Relaxed surfaces of MgN4WH2Mo (P3m1)

Miller indices refer to the conventional cell with roughly a = 2.9 Å, c = 10.6 Å. A slab's termination, or an adsorbate's site, needn't be the most stable one. Unless it was free, the lattice is the bulk crystal's, which may come from another functional.

A (0001) slab (2 H, 1 Mg, 1 Mo, 4 N and 1 W atoms), relaxed in r2SCAN+rVV10 with the first 3 atoms held:
9
Lattice="2.9135 0 0 -1.4567 2.5231 0 0 0 24.4463" pbc="T T F"
N 1.457 0.841 10.881
Mg 0 0 12.215
N 0 1.682 13.552
H 1.457 0.841 7.372
N 1.457 0.841 8.386
Mo 0 1.682 9.598
W 1.457 0.841 14.843
N 0 1.682 16.062
H 0 1.682 17.075

A (0001) slab (4 H, 2 Mg, 2 Mo, 8 N and 2 W atoms), relaxed in r2SCAN+rVV10 with the first 10 atoms held:
18
Lattice="2.9135 0 0 -1.4567 2.5231 0 0 0 35.1184" pbc="T T F"
Mg 0 0 12.215
N 0 1.682 13.552
W 1.457 0.841 14.842
N 0 1.682 16.063
H 0 1.682 17.076
H 1.457 0.841 18.042
N 1.457 0.841 19.056
Mo 0 1.682 20.27
N 1.457 0.841 21.553
Mg 0 0 22.887
H 1.457 0.841 7.372
N 1.457 0.841 8.386
Mo 0 1.682 9.598
N 1.457 0.841 10.881
N 0 1.682 24.224
W 1.457 0.841 25.515
N 0 1.682 26.734
H 0 1.682 27.747
